Relaxed surfaces of Ca2FeAlO5 (P21/m)

Miller indices refer to the conventional cell with roughly a = 5.3 Å, b = 14.5 Å, c = 5.5 Å, beta = 90.2°. A slab's termination, or an adsorbate's site, needn't be the most stable one. Unless it was free, the lattice is the bulk crystal's, which may come from another functional.

A (001) slab with H added as an adsorbate (16 Al, 32 Ca, 16 Fe, 1 H and 80 O atoms, net moment 1 μB), relaxed in r2SCAN+U with the first 40 atoms held:
145
Lattice="10.646 0 0 0 14.5698 0 0 0 26.0246" pbc="T T F"
O 1.687 7.424 6.589
O 7.006 7.426 6.59
O 1.682 14.429 6.589
O 7.008 14.429 6.589
O 2.092 10.926 7.086
O 7.414 10.928 7.085
O 5.22 2.046 7.342
O 10.543 2.049 7.341
O 5.217 5.237 7.341
O 10.541 5.24 7.343
Al 0.452 10.924 7.461
Al 5.773 10.931 7.461
Ca 2.741 1.539 7.563
Ca 8.061 1.541 7.564
Ca 2.74 5.744 7.564
Ca 8.066 5.745 7.564
Fe 0.234 0.116 7.67
Fe 5.558 0.11 7.67
Fe 0.236 7.176 7.669
Fe 5.557 7.173 7.671
Ca 2.828 8.975 7.76
Ca 8.145 8.975 7.762
Ca 2.821 12.881 7.762
Ca 8.149 12.88 7.761
O 5.118 9.409 7.915
O 10.441 9.399 7.907
O 10.44 12.444 7.914
O 5.117 12.454 7.908
Al 4.997 3.642 8.03
Al 10.32 3.644 8.03
O 3.2 3.641 8.296
O 8.523 3.642 8.296
O 3.933 0.126 8.972
O 9.257 0.126 8.97
O 3.935 7.16 8.97
O 9.257 7.16 8.972
O 1.303 0.26 9.22
O 6.626 0.259 9.22
O 1.304 7.023 9.22
O 6.627 7.023 9.221
O 0.477 3.646 9.632
O 5.805 3.643 9.627
Fe 2.367 3.639 10.012
Fe 7.692 3.642 10.017
O 7.82 12.563 10.049
O 2.495 9.286 10.05
O 7.842 9.284 10.054
O 2.499 12.567 10.051
Ca 0.043 8.838 10.215
Ca 5.385 8.839 10.223
Ca 0.054 13.026 10.221
Ca 5.378 13.022 10.226
Al 2.681 7.329 10.398
Al 8.002 7.32 10.407
Al 2.683 14.536 10.411
Al 8.002 14.531 10.416
Ca 5.218 5.696 10.546
Ca 5.228 1.58 10.566
Ca 10.541 1.577 10.561
Ca 10.551 5.697 10.568
O 2.808 1.995 10.742
O 2.793 5.294 10.741
O 8.133 5.294 10.747
O 8.125 1.997 10.75
Fe 2.89 10.93 10.81
Fe 8.221 10.93 10.816
O 10.134 10.932 11.135
O 4.799 10.923 11.162
O 4.048 7.537 11.625
O 4.055 14.317 11.628
O 9.377 14.322 11.631
O 9.358 7.514 11.664
O 1.441 7.499 11.847
O 6.772 7.505 11.844
O 1.447 14.37 11.856
O 6.77 14.363 11.857
O 2.008 10.924 12.524
O 7.334 10.923 12.528
O 5.491 2.147 12.793
O 0.15 2.155 12.778
O 5.49 5.144 12.778
O 0.143 5.17 12.847
Al 0.224 10.942 12.77
Al 5.551 10.933 12.791
Ca 2.503 1.634 12.994
Ca 7.837 1.631 13.015
Ca 2.519 5.657 12.986
Ca 7.869 5.684 12.994
Fe 5.324 7.311 13.138
Fe 0.001 7.376 13.138
Fe 5.324 14.525 13.17
Fe 10.64 14.506 13.17
Ca 2.759 8.868 13.314
Ca 2.718 13.001 13.338
Ca 8.006 8.879 13.386
Ca 8.037 12.987 13.376
O 10.425 9.421 13.522
O 10.457 12.451 13.55
Al 5.03 3.644 13.567
Al 10.336 3.633 13.575
O 5.158 9.414 13.576
O 5.13 12.438 13.578
O 3.256 3.653 13.879
O 8.569 3.674 13.919
O 3.827 0.316 14.307
O 9.164 0.317 14.334
O 3.841 6.973 14.312
O 9.229 7.012 14.446
O 6.584 7.134 14.689
O 1.278 7.224 14.742
O 1.256 0.111 14.769
O 6.577 0.131 14.755
O 0.417 3.622 15.209
O 5.729 3.656 15.217
Fe 2.349 3.629 15.597
Fe 7.645 3.669 15.632
O 2.478 9.272 15.683
O 2.463 12.621 15.703
O 7.82 12.682 15.73
Al 2.846 0.081 15.793
Al 8.165 0.052 15.818
Al 2.841 7.21 15.783
Al 8.083 7.207 15.792
Ca 0.101 9.045 15.776
Ca 0.053 5.722 15.881
Ca 5.394 8.994 15.898
O 7.789 9.058 15.871
Ca 0.025 12.861 15.904
Ca 5.443 12.867 15.903
Ca 5.284 5.753 16.028
Ca 5.33 1.537 16.073
Ca 10.637 1.527 16.077
O 2.431 5.394 16.215
O 2.5 1.91 16.252
O 7.785 1.932 16.252
O 7.774 5.439 16.313
Fe 8.348 10.901 16.265
Fe 2.953 10.953 16.339
O 4.704 10.934 16.687
O 10.173 10.887 16.672
O 4.187 7.414 16.897
O 4.206 14.435 16.891
O 9.521 14.481 16.933
O 9.561 7.36 17.027
H 9.349 7.565 17.938

A (001) slab with H added as an adsorbate (16 Al, 32 Ca, 16 Fe, 1 H and 80 O atoms, net moment 1 μB), relaxed in r2SCAN+U with the first 40 atoms held:
145
Lattice="10.646 0 0 0 14.5698 0 0 0 26.0246" pbc="T T F"
O 1.687 7.424 6.589
O 7.006 7.426 6.59
O 1.682 14.429 6.589
O 7.008 14.429 6.589
O 2.092 10.926 7.086
O 7.414 10.928 7.085
O 5.22 2.046 7.342
O 10.543 2.049 7.341
O 5.217 5.237 7.341
O 10.541 5.24 7.343
Al 0.452 10.924 7.461
Al 5.773 10.931 7.461
Ca 2.741 1.539 7.563
Ca 8.061 1.541 7.564
Ca 2.74 5.744 7.564
Ca 8.066 5.745 7.564
Fe 0.234 0.116 7.67
Fe 5.558 0.11 7.67
Fe 0.236 7.176 7.669
Fe 5.557 7.173 7.671
Ca 2.828 8.975 7.76
Ca 8.145 8.975 7.762
Ca 2.821 12.881 7.762
Ca 8.149 12.88 7.761
O 5.118 9.409 7.915
O 10.441 9.399 7.907
O 10.44 12.444 7.914
O 5.117 12.454 7.908
Al 4.997 3.642 8.03
Al 10.32 3.644 8.03
O 3.2 3.641 8.296
O 8.523 3.642 8.296
O 3.933 0.126 8.972
O 9.257 0.126 8.97
O 3.935 7.16 8.97
O 9.257 7.16 8.972
O 1.303 0.26 9.22
O 6.626 0.259 9.22
O 1.304 7.023 9.22
O 6.627 7.023 9.221
O 0.475 3.646 9.631
O 5.806 3.645 9.626
Fe 2.364 3.647 10.008
Fe 7.693 3.64 10.018
O 2.499 9.292 10.046
O 7.842 9.287 10.053
O 2.497 12.57 10.05
O 7.822 12.565 10.052
Ca 0.046 8.84 10.223
Ca 5.382 8.841 10.225
Ca 0.054 13.022 10.219
Ca 5.38 13.022 10.233
Al 2.682 7.329 10.397
Al 7.999 7.324 10.408
Al 2.684 14.522 10.413
Al 8.004 14.531 10.418
Ca 5.225 1.581 10.553
Ca 10.541 1.577 10.562
Ca 5.226 5.698 10.559
Ca 10.544 5.701 10.557
O 2.804 1.998 10.725
O 2.8 5.296 10.738
O 8.126 5.295 10.743
O 8.132 1.994 10.75
Fe 2.891 10.932 10.816
Fe 8.217 10.93 10.823
O 10.13 10.937 11.147
O 4.799 10.925 11.165
O 4.044 7.537 11.632
O 4.06 14.329 11.627
O 9.385 14.32 11.631
O 9.353 7.514 11.666
O 1.44 7.503 11.831
O 6.766 7.509 11.84
O 1.454 14.369 11.876
O 6.776 14.361 11.863
O 2.011 10.921 12.521
O 7.325 10.917 12.531
O 0.163 2.143 12.789
O 5.498 2.152 12.769
O 5.503 5.14 12.796
O 0.139 5.156 12.818
Al 0.231 10.947 12.778
Al 5.54 10.934 12.8
Ca 2.511 1.656 12.949
Ca 7.838 1.623 13.017
Ca 2.523 5.673 12.982
Ca 7.871 5.687 12.994
Fe 5.323 7.322 13.143
Fe 0.013 7.357 13.135
Fe 5.322 14.544 13.169
Fe 10.639 14.488 13.171
Ca 2.741 8.859 13.338
Ca 8.023 8.876 13.383
Ca 2.718 12.985 13.408
Ca 8.025 12.973 13.386
O 10.441 9.421 13.526
Al 5.04 3.633 13.573
Al 10.339 3.63 13.566
O 5.14 9.419 13.592
O 5.131 12.453 13.575
O 10.465 12.458 13.561
O 3.261 3.668 13.885
O 8.572 3.665 13.904
O 9.171 0.305 14.332
O 3.828 0.394 14.298
O 3.853 6.962 14.322
O 9.243 7.008 14.45
O 6.603 7.132 14.674
O 1.283 7.183 14.683
O 6.578 0.135 14.768
O 1.292 0.091 14.863
O 0.413 3.632 15.202
O 5.749 3.611 15.22
Fe 2.338 3.696 15.588
Fe 7.67 3.654 15.626
O 2.436 12.318 15.601
O 7.776 12.667 15.727
Al 2.856 0.318 15.786
Al 2.87 7.219 15.811
Al 8.092 7.199 15.788
Ca 0.084 9.017 15.774
O 2.467 9.117 15.766
Al 8.181 14.56 15.815
Ca 0.049 5.729 15.891
Ca 5.448 8.966 15.912
O 7.816 9.047 15.859
Ca 0.119 12.809 15.941
Ca 5.37 12.833 15.897
Ca 5.323 5.732 15.999
Ca 5.43 1.524 16.142
Ca 10.597 1.522 16.096
O 7.84 1.923 16.267
O 2.502 2.018 16.318
O 2.402 5.434 16.252
O 7.777 5.426 16.297
Fe 8.346 10.902 16.265
Fe 2.974 10.8 16.411
O 4.736 10.875 16.726
O 10.158 10.853 16.694
O 4.26 7.371 16.899
O 4.149 14.443 16.863
O 9.54 14.428 16.925
O 9.557 7.344 17.04
H 9.335 7.577 17.943

A (001) slab with H added as an adsorbate (16 Al, 32 Ca, 16 Fe, 1 H and 80 O atoms, net moment 1 μB), relaxed in r2SCAN+U with the first 40 atoms held:
145
Lattice="10.646 0 0 0 14.5698 0 0 0 26.0246" pbc="T T F"
O 1.687 7.424 6.589
O 7.006 7.426 6.59
O 1.682 14.429 6.589
O 7.008 14.429 6.589
O 2.092 10.926 7.086
O 7.414 10.928 7.085
O 5.22 2.046 7.342
O 10.543 2.049 7.341
O 5.217 5.237 7.341
O 10.541 5.24 7.343
Al 0.452 10.924 7.461
Al 5.773 10.931 7.461
Ca 2.741 1.539 7.563
Ca 8.061 1.541 7.564
Ca 2.74 5.744 7.564
Ca 8.066 5.745 7.564
Fe 0.234 0.116 7.67
Fe 5.558 0.11 7.67
Fe 0.236 7.176 7.669
Fe 5.557 7.173 7.671
Ca 2.828 8.975 7.76
Ca 8.145 8.975 7.762
Ca 2.821 12.881 7.762
Ca 8.149 12.88 7.761
O 5.118 9.409 7.915
O 10.441 9.399 7.907
O 10.44 12.444 7.914
O 5.117 12.454 7.908
Al 4.997 3.642 8.03
Al 10.32 3.644 8.03
O 3.2 3.641 8.296
O 8.523 3.642 8.296
O 3.933 0.126 8.972
O 9.257 0.126 8.97
O 3.935 7.16 8.97
O 9.257 7.16 8.972
O 1.303 0.26 9.22
O 6.626 0.259 9.22
O 1.304 7.023 9.22
O 6.627 7.023 9.221
O 0.473 3.647 9.633
O 5.813 3.641 9.625
Fe 7.699 3.636 10.021
Fe 2.364 3.655 10.006
O 2.493 9.292 10.028
O 7.855 9.267 10.028
O 2.494 12.583 10.064
O 7.817 12.576 10.083
Ca 0.049 8.84 10.225
Ca 5.387 8.829 10.229
Ca 0.068 13.013 10.204
Ca 5.371 13.027 10.248
Al 7.996 0.001 10.418
Al 2.684 7.335 10.394
Al 8.007 7.313 10.401
Al 2.686 14.537 10.419
Ca 5.222 1.585 10.564
Ca 10.55 1.591 10.553
Ca 5.227 5.697 10.562
Ca 10.57 5.7 10.597
O 2.787 2 10.72
O 2.796 5.303 10.729
O 8.146 5.286 10.738
O 8.133 1.991 10.782
Fe 2.894 10.926 10.8
Fe 8.215 10.905 10.78
O 4.796 10.913 11.141
O 10.113 10.96 11.18
O 4.042 7.534 11.635
O 9.399 14.299 11.602
O 4.067 14.363 11.621
O 9.357 7.508 11.667
O 1.43 7.513 11.813
O 6.769 7.501 11.821
O 1.461 14.393 11.914
O 6.784 14.398 11.896
O 2.023 10.887 12.5
O 7.305 10.865 12.469
O 0.144 2.058 12.829
O 5.445 2.128 12.798
O 5.537 5.12 12.782
Al 5.531 10.931 12.783
Al 0.259 10.965 12.797
O 0.197 5.078 12.85
Ca 2.559 1.671 12.954
Ca 2.52 5.693 12.98
Ca 7.905 5.676 12.985
Ca 7.773 1.661 13.096
Fe 5.343 7.295 13.147
Fe 0.024 7.422 13.143
Ca 8.085 12.899 13.136
Fe 10.588 14.543 13.12
Fe 5.286 14.562 13.21
Ca 2.776 8.854 13.349
Ca 8.009 8.86 13.377
Ca 2.707 12.951 13.403
O 10.432 9.446 13.539
O 5.12 12.476 13.497
Al 5.041 3.637 13.603
Al 10.395 3.568 13.629
O 5.134 9.433 13.6
O 10.589 12.518 13.568
O 3.258 3.706 13.835
O 8.631 3.673 13.958
O 9.098 0.215 14.313
O 3.726 0.268 14.297
O 3.881 6.957 14.329
O 9.26 6.989 14.434
O 1.307 7.205 14.626
O 6.636 7.157 14.634
O 6.524 0.218 14.925
O 5.8 3.635 15.212
O 0.498 3.521 15.263
O 1.284 0.332 15.406
O 7.619 12.43 15.402
O 2.486 12.184 15.527
Fe 2.419 3.725 15.592
Fe 7.686 3.822 15.667
Al 8.062 14.145 15.657
Ca 0.104 5.707 15.81
Al 2.905 7.228 15.824
Al 8.131 7.221 15.792
Ca 0.121 9.028 15.796
O 2.464 9.072 15.801
Ca 5.185 12.842 15.836
Al 2.97 0.547 15.911
Ca 5.499 8.984 15.921
O 7.861 9.034 15.866
Ca 5.35 5.757 16.024
Ca 0.277 12.879 16.002
O 2.409 5.48 16.238
Fe 8.419 10.879 16.204
Ca 10.135 1.522 16.255
O 3.211 2.281 16.351
O 7.718 5.563 16.395
Ca 5.581 1.646 16.491
Fe 2.989 10.734 16.458
O 7.949 2.303 16.576
O 10.221 10.906 16.659
O 4.745 10.861 16.773
O 4.301 7.4 16.904
O 9.235 14.214 16.905
O 4.209 14.472 16.944
O 9.658 7.33 17.006
H 9.441 7.407 17.937

A (001) slab with H added as an adsorbate (16 Al, 32 Ca, 16 Fe, 1 H and 80 O atoms, net moment 1 μB), relaxed in r2SCAN+U with the first 40 atoms held:
145
Lattice="10.646 0 0 0 14.5698 0 0 0 26.0246" pbc="T T F"
O 1.687 7.424 6.589
O 7.006 7.426 6.59
O 1.682 14.429 6.589
O 7.008 14.429 6.589
O 2.092 10.926 7.086
O 7.414 10.928 7.085
O 5.22 2.046 7.342
O 10.543 2.049 7.341
O 5.217 5.237 7.341
O 10.541 5.24 7.343
Al 0.452 10.924 7.461
Al 5.773 10.931 7.461
Ca 2.741 1.539 7.563
Ca 8.061 1.541 7.564
Ca 2.74 5.744 7.564
Ca 8.066 5.745 7.564
Fe 0.234 0.116 7.67
Fe 5.558 0.11 7.67
Fe 0.236 7.176 7.669
Fe 5.557 7.173 7.671
Ca 2.828 8.975 7.76
Ca 8.145 8.975 7.762
Ca 2.821 12.881 7.762
Ca 8.149 12.88 7.761
O 5.118 9.409 7.915
O 10.441 9.399 7.907
O 10.44 12.444 7.914
O 5.117 12.454 7.908
Al 4.997 3.642 8.03
Al 10.32 3.644 8.03
O 3.2 3.641 8.296
O 8.523 3.642 8.296
O 3.933 0.126 8.972
O 9.257 0.126 8.97
O 3.935 7.16 8.97
O 9.257 7.16 8.972
O 1.303 0.26 9.22
O 6.626 0.259 9.22
O 1.304 7.023 9.22
O 6.627 7.023 9.221
O 0.474 3.641 9.631
O 5.807 3.644 9.625
Fe 7.693 3.642 10.018
Fe 2.363 3.655 10.006
O 2.504 9.294 10.041
O 7.816 9.297 10.049
O 2.496 12.573 10.052
O 7.843 12.572 10.055
Ca 0.058 8.83 10.229
Ca 5.376 8.836 10.225
Ca 0.044 13.008 10.214
Ca 5.385 13.016 10.233
Al 2.685 7.328 10.407
Al 8 7.329 10.417
Al 2.682 14.513 10.403
Al 8.002 14.53 10.408
Ca 5.211 1.589 10.525
Ca 10.551 1.586 10.565
Ca 5.238 5.706 10.584
Ca 10.533 5.712 10.553
O 2.787 1.994 10.722
O 8.145 1.989 10.744
O 2.819 5.291 10.734
O 8.113 5.29 10.751
Fe 2.894 10.926 10.816
Fe 8.214 10.926 10.826
O 4.802 10.931 11.17
O 10.125 10.926 11.153
O 4.051 7.54 11.636
O 9.372 7.536 11.63
O 4.051 14.332 11.628
O 9.367 14.335 11.665
O 1.446 7.493 11.834
O 6.778 14.352 11.849
O 6.763 7.502 11.855
O 1.45 14.357 11.876
O 2.012 10.93 12.515
O 7.325 10.922 12.536
O 5.498 2.142 12.745
O 0.165 5.106 12.748
O 5.498 5.122 12.812
Al 0.234 10.919 12.781
Al 5.539 10.925 12.806
Ca 2.515 1.659 12.934
O 0.151 2.097 12.856
Ca 7.878 1.59 12.988
Ca 2.522 5.674 12.981
Ca 7.823 5.656 13.018
Fe 5.322 0.019 13.138
Fe 10.642 14.46 13.144
Fe 0.01 7.33 13.166
Fe 5.32 7.373 13.176
Ca 2.677 8.849 13.383
Ca 8.069 8.861 13.37
Ca 2.768 12.971 13.381
Ca 7.978 12.962 13.405
O 10.44 12.443 13.542
Al 5.037 3.618 13.574
Al 10.339 3.645 13.563
O 5.109 9.428 13.611
O 10.487 9.406 13.562
O 5.164 12.461 13.575
O 3.259 3.649 13.891
O 8.571 3.598 13.901
O 3.841 0.419 14.309
O 3.844 6.961 14.32
O 9.179 6.952 14.324
O 9.237 0.26 14.447
O 6.586 0.172 14.694
O 1.273 7.13 14.695
O 6.603 7.156 14.733
O 1.312 0.047 14.866
O 5.755 3.568 15.218
O 0.401 3.667 15.202
O 2.472 12.228 15.539
Fe 7.676 3.599 15.621
Fe 2.327 3.728 15.586
O 7.867 9.165 15.714
Al 8.096 0.033 15.794
Al 2.852 0.36 15.78
Al 2.881 7.204 15.828
Al 8.186 7.218 15.805
O 2.429 9.07 15.813
Ca 0.225 12.746 15.808
Ca 10.644 1.568 15.923
Ca 0.002 8.991 15.921
Ca 5.525 8.96 15.938
Ca 5.289 12.824 15.893
O 7.711 12.787 15.874
Ca 5.359 5.729 16.01
Ca 5.415 1.517 16.126
Ca 0.019 5.768 16.065
O 7.793 5.335 16.222
O 7.83 1.827 16.335
O 2.405 2.02 16.308
O 2.456 5.419 16.297
Fe 8.334 10.969 16.267
Fe 2.99 10.727 16.416
O 4.746 10.862 16.745
O 10.14 10.957 16.714
O 4.293 7.374 16.89
O 9.526 7.352 16.936
O 4.114 14.458 16.874
O 9.571 14.422 17.018
H 9.349 14.179 17.919

A (001) slab (16 Al, 32 Ca, 16 Fe and 80 O atoms), relaxed in r2SCAN+U with the first 40 atoms held:
144
Lattice="10.646 0 0 0 14.5698 0 0 0 26.0246" pbc="T T F"
O 1.687 7.424 6.589
O 7.006 7.426 6.59
O 1.682 14.429 6.589
O 7.008 14.429 6.589
O 2.092 10.926 7.086
O 7.414 10.928 7.085
O 5.22 2.046 7.342
O 10.543 2.049 7.341
O 5.217 5.237 7.341
O 10.541 5.24 7.343
Al 0.452 10.924 7.461
Al 5.773 10.931 7.461
Ca 2.741 1.539 7.563
Ca 8.061 1.541 7.564
Ca 2.74 5.744 7.564
Ca 8.066 5.745 7.564
Fe 0.234 0.116 7.67
Fe 5.558 0.11 7.67
Fe 0.236 7.176 7.669
Fe 5.557 7.173 7.671
Ca 2.828 8.975 7.76
Ca 8.145 8.975 7.762
Ca 2.821 12.881 7.762
Ca 8.149 12.88 7.761
O 5.118 9.409 7.915
O 10.441 9.399 7.907
O 10.44 12.444 7.914
O 5.117 12.454 7.908
Al 4.997 3.642 8.03
Al 10.32 3.644 8.03
O 3.2 3.641 8.296
O 8.523 3.642 8.296
O 3.933 0.126 8.972
O 9.257 0.126 8.97
O 3.935 7.16 8.97
O 9.257 7.16 8.972
O 1.303 0.26 9.22
O 6.626 0.259 9.22
O 1.304 7.023 9.22
O 6.627 7.023 9.221
O 0.475 3.645 9.63
O 5.813 3.639 9.626
Fe 7.701 3.636 10.019
Fe 2.364 3.657 10.007
O 2.5 9.292 10.032
O 7.834 9.276 10.03
O 2.493 12.582 10.065
O 7.823 12.582 10.089
Ca 0.06 8.839 10.229
Ca 5.379 8.824 10.229
Ca 0.067 13.007 10.204
Ca 5.371 13.025 10.241
Al 7.999 0.006 10.411
Al 2.684 7.327 10.401
Al 8.011 7.31 10.4
Al 2.684 14.534 10.417
Ca 5.217 1.588 10.558
Ca 10.557 1.599 10.555
Ca 5.229 5.699 10.571
Ca 10.569 5.705 10.596
O 2.784 1.996 10.72
O 2.803 5.3 10.729
O 8.143 5.285 10.734
O 8.135 1.987 10.778
Fe 2.898 10.924 10.805
Fe 8.21 10.905 10.785
O 4.803 10.92 11.13
O 10.106 10.961 11.199
O 4.046 7.523 11.639
O 9.376 7.534 11.631
O 9.398 14.303 11.608
O 4.063 14.362 11.622
O 1.435 7.51 11.824
O 6.768 7.482 11.825
O 1.462 14.383 11.918
O 6.781 14.397 11.895
O 2.022 10.885 12.506
O 7.306 10.876 12.482
O 5.427 2.118 12.806
O 0.218 5.055 12.809
O 5.531 5.117 12.799
Al 5.528 10.926 12.776
Al 0.258 10.955 12.813
O 0.163 2.051 12.85
Ca 2.572 1.67 12.953
Ca 7.88 5.642 12.989
Ca 2.512 5.69 12.987
Ca 7.771 1.657 13.08
Ca 8.086 12.919 13.118
Fe 10.593 14.562 13.116
Fe 5.345 7.292 13.162
Fe 0.02 7.398 13.169
Fe 5.275 14.557 13.195
Ca 8.032 8.828 13.319
Ca 2.755 8.84 13.36
Ca 2.696 12.939 13.409
O 5.111 12.47 13.494
Al 5.027 3.634 13.614
Al 10.402 3.58 13.637
O 5.101 9.433 13.578
O 10.43 9.458 13.59
O 10.596 12.513 13.593
O 3.247 3.702 13.843
O 8.628 3.637 13.911
O 3.727 0.249 14.312
O 9.097 0.207 14.312
O 3.881 6.959 14.339
O 9.194 6.966 14.305
O 1.298 7.204 14.657
O 6.637 7.206 14.688
O 6.514 0.166 14.93
O 5.799 3.618 15.214
O 0.469 3.537 15.284
O 1.281 0.317 15.409
O 7.657 12.416 15.435
Fe 2.392 3.744 15.597
Fe 7.706 3.763 15.629
O 2.492 12.147 15.565
O 7.851 9.193 15.733
Al 8.073 14.187 15.669
Al 2.918 7.201 15.847
Al 8.235 7.228 15.808
O 2.506 9.066 15.843
Ca 5.142 12.88 15.807
Al 2.961 0.562 15.918
Ca 5.483 8.942 15.859
Ca 0.14 8.997 15.885
Ca 0.058 5.761 15.995
Ca 0.294 12.898 15.978
Ca 5.417 5.75 16.052
Ca 10.158 1.533 16.268
O 3.187 2.287 16.347
O 2.417 5.474 16.273
O 7.782 5.499 16.295
Fe 8.329 10.899 16.28
Ca 5.566 1.648 16.477
O 7.942 2.196 16.495
Fe 3.081 10.711 16.474
O 4.846 10.869 16.744
O 10.06 10.957 16.665
O 4.326 7.378 16.912
O 9.633 7.426 16.873
O 9.262 14.188 16.907
O 4.19 14.48 16.958
